Relaxed surfaces of AsCu3 (P63/mmc)

Miller indices refer to the conventional cell with roughly a = 5.3 Å, c = 4.2 Å. A slab's termination, or an adsorbate's site, needn't be the most stable one. Unless it was free, the lattice is the bulk crystal's, which may come from another functional.

A (0001) slab with O added as an adsorbate (As4Cu12O), relaxed in RPBE with the first 8 atoms held:
17
Lattice="5.4133 0 0 -2.7066 4.688 0 0 0 20.6363" pbc="T T F"
As 2.707 1.563 5.773
Cu 0 1.535 5.872
Cu -1.377 3.921 5.872
Cu 1.377 3.921 5.872
Cu 1.345 0.777 7.996
Cu 4.068 0.777 7.996
As 0 3.125 7.975
Cu 2.707 3.134 7.996
As 2.707 1.563 10.043
Cu -0.003 1.531 10.226
Cu -1.38 3.925 10.226
Cu 1.382 3.92 10.226
As 0 3.125 12.239
Cu 4.122 0.735 12.433
Cu 1.282 0.75 12.433
Cu 2.715 3.202 12.433
O 2.707 1.563 13.44

A (0001) slab with O added as an adsorbate (As4Cu12O), relaxed in RPBE with the first 8 atoms held:
17
Lattice="5.4133 0 0 -2.7066 4.688 0 0 0 20.6363" pbc="T T F"
As 2.707 1.563 5.773
Cu 0 1.535 5.872
Cu -1.377 3.921 5.872
Cu 1.377 3.921 5.872
Cu 1.345 0.777 7.996
Cu 4.068 0.777 7.996
As 0 3.125 7.975
Cu 2.707 3.134 7.996
Cu 0 1.536 10.128
Cu -1.377 3.921 10.128
Cu 1.377 3.92 10.128
As 2.708 1.563 10.352
As 0 3.125 12.198
Cu 1.393 0.804 12.38
Cu 4.022 0.804 12.381
Cu 2.707 3.081 12.381
O 0.001 0.001 13.419
